Relaxed structures: amorphous Ge9As5In5Se81

A learned potential made each cell by melting and quenching, and DFT then relaxed it at 0 K.

A cell of the glass, with its volume free (5 As, 9 Ge, 5 In and 81 Se atoms), relaxed in r2SCAN+rVV10:
100
Lattice="14.4241 0 0 0 14.4241 0 0 0 14.4241" pbc="T T T"
Se 10.257 13.276 0.02
Se 13.925 1.796 0.089
Se 6.898 3.34 0.16
Se 10.989 4.245 0.479
Ge 12.65 7.129 0.458
Se 9.93 11.096 0.706
Se 2.238 13.571 0.76
Se 6.377 13.671 1.007
Se 4.042 4.323 1.118
Se 12 1.442 1.46
Se 4.409 8.485 1.829
In 6.569 1.594 2.071
Se 2.384 9.479 2.438
Se 8.829 5.642 2.479
Se 13.171 12.65 2.68
Se 0.635 4.744 2.766
Se 2.844 5.526 2.77
Se 12.425 6.88 2.827
Se 5.488 12.515 2.863
Se 10.152 7.482 3.12
Se 8.944 1.953 3.241
Se 7.779 9.717 3.241
Ge 13.211 0.518 3.327
Se 1.019 1.29 3.55
Se 3.77 13.973 3.614
Ge 5.692 8.877 3.811
Se 0.686 11.97 3.78
Se 4.71 1.673 3.906
Se 1.325 8.175 4.104
As 9.051 4.136 4.418
Se 11.431 4.125 4.383
Se 9.606 12.624 4.367
Se 0.565 3.318 4.645
Se 5.693 6.607 4.641
In 7.248 11.552 5.215
Se 4.789 10.477 5.283
Se 12.112 0.494 5.424
In 8.97 0.466 5.522
Se 12.282 9.698 5.511
Ge 14.262 10.913 5.761
Se 1.641 9.392 6.099
Se 6.586 14.007 6.23
As 11.825 2.749 6.33
Se 3.994 3.959 6.29
In 10.571 11.366 6.505
Se 6.295 6.855 6.873
Se 0.835 6.157 7.114
Se 1.259 14.043 7.054
Se 9.683 2.271 7.257
Se 8.326 10.111 7.294
Se 3.492 13.045 7.441
Se 3.787 1.897 7.456
Se 14.176 12.41 7.654
Ge 3.033 5.532 7.813
Se 4.268 7.56 7.803
Se 11.885 5.23 8.181
Se 0.024 2.747 8.305
Se 2.955 11.083 8.469
Se 10.784 12.9 8.571
As 11.362 7.539 8.732
Se 6.591 13.891 8.849
As 14.174 5.087 8.991
In 8.409 12.036 9.067
Ge 2.241 2.541 9.155
Se 9.061 7.332 9.433
Se 7.046 2.516 9.467
Se 2.98 4.613 10.025
Se 6.748 4.754 10.158
Se 1.516 8.086 10.216
Se 13.988 9.385 10.159
Se 13.368 0.487 10.51
Se 5.524 9.436 10.519
Se 2.256 11.776 10.645
Se 2.504 0.834 10.803
Se 12.365 7.861 10.903
Se 11.48 1.878 11.016
Se 8.828 5.524 10.957
Se 12.576 3.883 11.418
Se 12.741 12.848 11.356
Se 6.036 13.892 11.363
As 6.159 1.873 11.62
Ge 3.672 10.258 11.792
Se 8.567 11.283 11.754
Se 2.284 8.404 12.412
Ge 6.586 10.018 12.559
Se 8.447 13.541 12.633
Se 2.312 2.145 12.788
Se 8.177 2.087 13.023
Se 6.203 6.382 13.028
Se 11.017 9.838 13.421
Se 4.845 11.237 13.613
Se 13.388 12.721 13.61
Se 4.022 5.918 13.74
Se 1.253 12.043 13.691
Ge 13.025 3.864 13.754
Se 10.66 6.354 13.847
Se 0.022 5.795 14.003
Se 7.326 8.239 13.99
Se 3.658 0.703 14.09
Se 13.148 9.376 14.278

A cell of the glass, with its volume free (5 As, 9 Ge, 5 In and 81 Se atoms), relaxed in r2SCAN+rVV10:
100
Lattice="14.4388 0 0 0 14.4388 0 0 0 14.4388" pbc="T T T"
Se 4.198 12.693 0.05
Se 10.143 0.043 0.086
Se 0.737 2.741 0.188
As 9.916 9.238 0.479
Se 5.258 9.408 0.936
Ge 13.643 7.446 1.11
Se 11.705 6.038 1.174
Se 4.407 1.782 1.33
Se 3.003 9.794 1.48
In 7.424 4.46 1.678
Se 5.027 5.455 1.72
Se 1.098 6.138 1.818
Se 8.733 10.975 1.807
Se 14.148 9.719 1.858
Se 13.312 14.363 1.927
Se 11.021 0.466 2.22
Se 12.014 10.535 2.329
Se 7.951 2.04 2.418
Ge 5.7 7.617 2.432
Ge 3.932 13.06 2.388
Se 2.731 0.683 2.724
Se 8.094 7.794 2.761
As 13.271 3.123 3.116
As 5.821 1.425 3.235
Se 6.181 13.331 3.215
Se 11.766 4.987 3.269
Se 2.999 11.139 3.423
Se 13.791 12.798 3.631
Se 8.297 5.747 3.936
Se 0.956 3.537 4.427
Se 4.751 8.023 4.539
Se 12.58 7.761 4.602
Se 4.593 3.804 4.69
Se 0.532 7.759 4.663
Se 11.999 10.001 4.702
Se 1.093 13.879 4.795
Se 11.997 2.161 4.895
Se 9.669 12.224 5.213
Se 8.804 0.025 5.519
In 6.02 5.971 5.455
Se 7.662 2.731 5.79
In 14.302 1.486 5.893
In 6.33 13.743 6.004
In 0.79 5.598 6.117
Se 3.875 0.483 6.422
Se 0.613 10.436 6.602
Se 4.029 2.788 6.724
Se 2.822 9.725 6.716
Se 6.209 11.258 6.873
Se 10.134 7.282 7.034
Ge 10.627 12.494 7.314
Se 3.086 5.901 7.363
Se 12.029 14.339 7.724
Se 6.661 2.782 7.823
Se 13.319 5.577 7.856
Se 6.659 5.706 7.976
Se 8.815 8.972 8.011
Se 0.973 12.347 8.044
Se 10.058 3.392 8.08
Se 12.085 10.805 8.126
Ge 9.071 5.59 8.334
Se 0.519 1.813 8.371
As 2.539 7.984 8.421
Se 6.301 0.402 8.706
Se 4.862 8.339 9.015
Ge 13.648 3.632 9.109
Se 6.626 11.569 9.117
As 13.293 12.68 9.127
Se 9.113 12.553 9.258
Se 8.444 0.367 9.707
Se 11.439 3.218 9.97
Se 4.219 10.429 9.957
Ge 9.553 8.414 10.232
Se 11.965 8.6 10.351
Se 9.059 6.136 10.647
Se 2.244 13.589 10.712
Se 7.569 3.11 11.024
Se 0.28 4.161 11.195
Se 5.267 2.552 11.327
Se 2.513 6.786 11.495
Se 7.998 9.615 11.593
Se 4.721 6.124 11.658
Se 12.558 6.802 11.732
Se 0.785 11.967 11.837
Se 13.071 0.593 12.018
Se 2.514 0.796 12.313
Ge 0.468 2.09 12.327
Se 4.508 9.84 12.259
Se 2.389 8.932 12.649
Se 7.412 12.601 12.826
Se 4.737 4.12 12.97
Se 8.641 2.666 13.061
Se 13.644 8.256 13.302
Se 14.118 13.339 13.333
Se 10.903 10.852 13.426
Se 8.095 8.292 13.515
Se 6.034 14.116 14.021
Se 8.984 4.776 14.052
Se 1.588 4.96 14.298
Ge 9.244 12.289 14.344

A cell of the glass, with its volume free (5 As, 9 Ge, 5 In and 81 Se atoms), relaxed in r2SCAN+rVV10:
100
Lattice="14.4174 0 0 0 14.4174 0 0 0 14.4174" pbc="T T T"
Se 1.201 0.602 0.032
Se 8.196 11.357 0.059
Se 3.076 1.706 0.921
As 2.416 4.164 1.065
Se 11.575 0.959 1.318
Se 8.256 9.463 1.426
Se 1.674 7.625 1.485
Se 14.078 11.341 1.564
Se 12.171 5.654 1.773
Se 9.244 1.64 1.942
Se 7.305 3.695 1.878
Se 12.889 2.712 2.051
Se 12.167 7.934 2.138
In 9.555 5.283 2.179
Se 5.305 7.355 2.188
Se 3.183 12.206 2.196
Se 6.206 9.583 2.548
Se 10.485 12.508 2.501
Se 12.184 10.939 2.889
Se 6.9 12.846 3.13
Se 1.354 4.052 3.188
Se 3.252 7.898 3.216
Ge 1.104 12.315 3.212
Se 0.149 0.021 3.522
Se 5.713 3.952 3.551
In 2.221 1.582 3.741
Se 8.751 7.099 3.946
Se 10.122 3.327 4.2
In 4.531 12.867 4.323
Se 12.346 2.613 4.367
Se 13.116 8.024 4.444
Se 10.381 13.778 4.539
Ge 8.024 13.598 5.025
In 6.738 5.826 5.108
Se 4.244 0.884 5.157
Se 12.969 5.859 5.179
Se 3.138 5.572 5.419
Se 10.195 10.342 5.351
Se 0.783 11.365 5.388
In 10.384 5.898 5.708
As 7.719 10.245 5.696
Se 7.483 1.365 5.824
As 2.502 9.728 5.874
Se 4.526 10.983 6.136
Se 0.989 2.64 6.184
Se 4.821 6.957 6.412
Se 13.485 14.309 6.626
Se 11.069 8.621 6.675
Se 9.618 1.208 6.92
Se 8.406 4.627 7.005
Se 7.6 12.278 6.96
Ge 2.638 4.06 7.202
Se 1.101 0.606 7.45
Se 7.612 8.764 7.619
Se 4.511 2.886 8.095
Se 1.736 10.054 8.207
Se 12.122 0.215 8.56
Se 9.733 9.112 8.597
Se 11.18 12.458 8.6
Se 13.123 11.182 8.714
Se 8.317 0.907 8.928
Se 11.627 3.883 8.863
Se 1.252 5 8.898
As 8.509 5.924 9.085
Se 10.933 6.127 9.126
Se 4.399 13.295 9.242
Se 3.094 8.456 9.318
Se 4.963 4.574 9.7
Ge 2.78 4.607 10.648
Se 13.821 7.506 10.631
As 2.991 11.834 10.583
Se 9.847 0.813 10.68
Se 8.276 4.219 10.741
Se 1.041 13.295 10.717
Ge 10.383 3.154 10.754
Se 7.822 12.194 10.845
Se 13.922 11.525 10.912
Ge 1.685 8.002 11.19
Ge 5.745 13.319 11.182
Se 2.651 2.38 11.494
Se 9.12 8.709 11.781
Se 10.983 10.204 11.759
Se 13.09 1.664 11.905
Se 6.506 7.067 11.896
Se 6.026 1.152 11.973
Se 2.856 6.27 12.332
Se 5.53 9.198 12.366
Ge 7.578 10.399 12.403
Se 4.29 12.228 12.686
Se 11.614 3.355 12.797
Se 12.951 7.24 12.776
Ge 0.744 2.323 12.873
Se 1.554 9.762 12.85
Se 12.264 9.4 13.519
Se 6.933 5.778 13.826
Se 9.302 5.805 14.037
Se 6.558 0.412 14.122
Se 8.861 0.947 14.112
Se 0.381 4.255 14.16
Se 3.053 8.893 14.403

A cell of the glass, with its volume free (5 As, 9 Ge, 5 In and 81 Se atoms), relaxed in r2SCAN+rVV10:
100
Lattice="14.4217 0 0 0 14.4217 0 0 0 14.4217" pbc="T T T"
Se 8.424 9.556 0.117
Se 0.054 12.01 0.082
Se 12.476 8.588 0.292
Se 10.048 1.579 0.737
Se 5.641 14.326 0.711
Se 3.292 3.72 1.031
Se 2.358 0.35 1.139
Se 5.541 7.356 1.175
Se 1.533 7.587 1.231
Ge 12.938 10.686 1.304
Se 0.242 1.329 1.464
Se 10.809 11.753 1.49
Ge 1.533 12.648 1.833
Se 3.186 10.914 1.929
Ge 7.135 3.062 2.116
In 1.62 5.137 2.333
Se 13.422 4.596 2.436
As 13.245 7.744 2.444
Se 5.582 1.338 2.571
Se 9.44 2.75 2.7
Se 6.037 8.962 2.688
Se 11.346 13.478 2.96
Se 10.901 7.669 3.249
Se 8.272 6.033 3.343
Se 13.811 9.982 3.368
Se 6.278 4.678 3.633
Se 5.707 12.453 3.657
Ge 0.427 0.938 3.795
Se 0.684 12.993 4.054
Se 3.727 11.127 4.203
Se 7.504 7.892 4.415
Se 3.375 7.655 4.579
Se 12.801 1.716 4.693
Se 2.299 2.166 4.709
As 13.543 4.046 4.788
Se 2.39 5.529 4.801
Se 9.523 10.629 4.794
Ge 10.983 12.462 5.109
Ge 11.339 6.953 5.463
Se 6.929 12.789 5.535
Se 11.337 4.586 5.663
Se 13.419 7.98 6.069
Se 10.003 14.294 6.263
Se 12.729 11.529 6.455
Se 5.501 0.102 6.579
Se 7.592 3.158 6.574
Se 1.609 10.304 6.743
Se 2.383 1.192 6.846
Se 2.938 8.384 6.803
Se 9.532 7.516 6.925
As 10.002 9.897 7.076
Se 3.314 11.998 7.074
Se 6.135 9.558 7.206
Se 13.683 13.526 7.379
Se 4.814 5.509 7.624
Se 0.276 1.852 7.776
Se 6.853 1.307 7.96
Ge 11.547 14.341 8.047
Se 0.188 5.057 8.053
Se 8.304 4.439 8.324
Se 13.659 7.209 8.266
Se 8.038 10.552 8.266
Se 11.716 2.186 8.611
Se 4.656 10.806 8.591
In 2.595 5.528 9.02
As 6.16 5.075 9.512
Se 10.497 12.988 9.7
Se 7.409 7.154 10.02
In 0.691 2.457 10.276
Se 2.231 7.806 10.252
Se 2.686 14.117 10.475
Se 2.663 11.82 10.676
Se 2.991 3.542 10.79
Se 6.064 8.939 10.755
Se 10.742 9.44 10.81
Se 6.541 13.323 10.888
In 11.495 2.007 11.195
As 12.419 12.733 11.166
Se 11.623 7.367 11.285
Se 9.176 3.073 11.462
Se 13.332 3.991 11.497
Ge 4.068 7.848 11.701
Se 0.757 0.276 11.752
Se 6.298 1.08 11.788
Se 8.268 12.42 12.193
Se 4.376 11.292 12.325
Se 11.301 11.024 12.535
Se 9.758 6.601 12.626
Se 4.876 5.907 12.659
Se 12.092 0.077 12.808
In 2.458 4.639 13.197
Se 4.513 0.803 13.257
Se 3.319 9.48 13.323
Se 0.991 6.881 13.521
Se 14.312 3.527 13.587
Se 7.047 7.869 13.742
Ge 9.305 3.375 13.766
Se 7.021 3.777 14.298
Se 10.666 5.309 14.338
Se 7.343 11.632 14.266

A cell of the glass, with its volume free (5 As, 9 Ge, 5 In and 81 Se atoms), relaxed in r2SCAN+rVV10:
100
Lattice="14.5071 0 0 0 14.5071 0 0 0 14.5071" pbc="T T T"
Se 14.177 3.112 0.111
In 10.303 4.112 0.142
Se 11.049 1.644 0.24
Se 7.875 10.213 0.253
Se 4.69 12.939 0.299
Ge 1.984 3.441 0.404
Se 10.487 7.948 0.834
Se 12.707 13.288 1.144
Se 13.79 6.798 1.428
Se 1.198 11.122 1.359
Se 5.685 1.554 1.741
Se 0.41 13.265 1.929
Se 5.615 6.46 1.985
Se 7.847 2.184 2.266
In 3.054 6.196 2.347
In 14.04 4.36 2.541
Ge 5.042 12.24 2.541
Se 1.005 7.855 2.615
Se 11.226 4.332 2.703
Se 11.409 12.097 2.678
Se 2.202 3.688 2.789
Se 4.915 9.905 2.861
Se 7.346 12.775 2.96
Se 13.679 1.677 3.294
Se 8.889 9.623 3.388
As 11.191 2.051 3.607
Se 3.479 13.761 3.619
Ge 7.447 3.43 4.303
Se 8.427 5.567 4.257
As 6.04 6.289 4.333
Se 12.405 8.532 4.518
Se 5.214 4.014 4.73
Se 11.931 13.392 4.673
As 7.771 11.247 4.771
Se 3.214 7.056 5.034
Se 10.133 8.375 4.985
Se 5.543 10.312 5.11
Se 6.241 0.515 5.197
Se 14.139 5.364 5.156
Se 0.112 1.381 5.424
Se 2.453 12.889 5.491
Se 11.228 2.685 5.911
Se 8.059 1.796 5.967
Se 13.502 10.072 5.959
Ge 13.501 3.333 6.224
As 2.12 5.402 6.252
Se 11.05 12.048 6.366
Se 4.424 1.364 6.506
Se 9.011 13.051 7.109
Se 3.738 13.81 7.341
Se 5.683 6.642 7.55
Se 10.912 5.856 7.647
Se 7.669 8.156 7.551
As 13.129 8.771 7.94
Se 1.748 6.854 8.079
Se 6.043 11.31 8.18
Se 0.419 12.112 8.242
Se 9.283 4.287 8.323
Se 1.022 1.935 8.566
Se 13.831 3.682 8.565
Ge 9.8 7.606 8.795
Se 10.976 9.643 8.765
Se 3.019 2.937 8.947
Se 3.856 10.839 8.917
Se 5.808 4.831 8.963
Se 9.751 14.301 8.973
Se 13.409 13.758 9.067
Se 7.196 9.661 9.404
Se 14.461 10.167 9.433
Se 6.661 0.228 9.935
In 2.335 5.398 10.197
Se 0.196 0.542 10.469
Ge 9.518 4.767 10.666
Se 9.757 12.651 10.663
Se 4.468 14.503 10.809
Ge 4.219 12.142 10.904
Se 4.86 5.416 11.014
Se 9.023 7.101 10.956
Se 2.171 8.161 11.13
Se 11.812 4.388 11.197
Se 0.55 4.145 11.506
Ge 7.625 13.267 11.56
Se 8.026 3.409 11.911
Se 6.241 11.324 11.878
Se 2.176 11.931 12.108
Se 4.323 8.452 12.413
Se 0.422 8.392 12.585
Se 10.34 0.296 13.008
Se 11.722 5.796 13.112
In 0.119 5.857 13.444
Se 11.226 9.301 13.542
Se 8.141 14.096 13.733
Se 3.148 1.643 13.92
Se 7.882 4.734 13.875
Se 9.953 11.225 13.922
Se 5.249 2.62 14.103
Se 2.764 5.538 14.142
Ge 2.95 11.402 14.289
Se 8.278 7.976 14.414
Se 3.575 9.077 14.471

A cell of the glass, with its volume free (5 As, 9 Ge, 5 In and 81 Se atoms), relaxed in r2SCAN+rVV10:
100
Lattice="14.5094 0 0 0 14.5094 0 0 0 14.5094" pbc="T T T"
Se 10.12 2.692 0.03
Se 11.616 9.735 0.037
Se 8.539 12.058 0.269
Se 12.03 4.006 0.355
In 9.603 8.074 0.587
Se 0.265 9.766 0.992
Se 5.923 9.587 1.097
Se 10.074 13.551 1.116
Se 13.755 2.65 1.254
As 6.488 3.209 1.336
Se 4.115 3.553 1.384
Se 0.045 13.514 1.422
Se 6.654 0.824 1.6
Se 2.23 6.65 1.631
Se 8.951 5.808 1.996
Se 5.443 7.448 1.955
Se 2.811 10.607 2.067
Se 13.178 6.281 2.284
Se 5.169 11.151 2.659
Se 3.581 14.144 2.676
Se 8.94 9.512 2.815
Se 11.265 12.341 2.845
Ge 1.752 12.617 2.892
Se 12.833 14.003 2.993
Se 0.571 7.356 3.15
Se 7.27 6.888 3.405
Se 9.655 2.132 3.621
Se 4.014 4.539 3.577
Ge 7.664 0.835 3.741
Se 12.604 4.89 4.1
Se 7.943 13.058 4.226
In 10.423 6.227 4.292
Se 10.643 8.829 4.267
Se 3.081 1.193 4.381
Se 6.154 4.554 4.357
Se 0.759 12.42 4.994
Se 5.268 8.234 5.441
Se 6.242 1.699 5.504
Se 3.06 7.505 5.583
Se 1.854 9.56 5.648
Ge 9.627 2.944 5.88
Se 4.576 11.924 5.857
Se 8.84 5.169 6.067
In 2.745 13.771 6.1
As 6.715 12.854 6.325
Se 0.159 3.019 6.355
Se 7.695 10.609 6.392
Se 11.431 11.638 6.549
Se 11.352 14.005 6.494
Se 2.478 3.271 6.839
Se 11.649 2.516 6.933
Se 8.032 1.602 7.033
Se 6.267 7.724 7.527
Se 5.602 5.45 7.743
Se 13.338 9.014 7.698
Se 0.963 9.964 7.8
Se 9.531 10.951 7.784
Ge 14.028 4.37 8.233
Se 12.046 5.665 8.32
Se 1.496 14.241 8.355
Se 1.077 6.117 8.612
Ge 2.526 1.788 8.73
Se 11.572 0.093 8.77
Se 4.884 1.587 8.986
As 13.582 7.25 9.355
Se 7.37 13.389 9.517
Se 11.908 12.4 9.709
Se 8.343 6.59 9.777
Se 3.6 12.269 9.762
Se 4.703 5.461 9.902
Se 13.924 2.897 10.137
Ge 5.148 14.048 10.121
Se 7.636 2.901 10.292
Se 1.711 2.939 10.64
Se 10.735 9.233 10.688
Se 9.923 3.241 10.765
Se 5.158 10.808 10.821
Ge 6.847 5.082 10.863
Se 1.868 9.019 11.049
Se 14.372 10.239 11.534
Ge 9.277 7.608 11.664
Se 8.115 12.886 11.74
Se 1.26 13.911 11.895
Se 11.744 12.856 11.971
Se 10.404 1.682 12.437
Se 5.007 14.206 12.51
In 12.576 8.271 12.56
As 6.013 12.066 12.724
Se 14.055 0.642 12.834
In 9.974 10.915 12.763
Se 10.648 6.304 13.049
Se 3.094 8.899 13.033
Se 7.841 8.8 13.131
Se 6.724 5.366 13.217
Se 14.401 6.528 13.181
Se 6.55 2.986 13.453
Se 2.128 12.446 13.568
As 14.467 11.455 13.742
Se 0.661 2.448 13.955
Ge 1.347 7.93 14.33
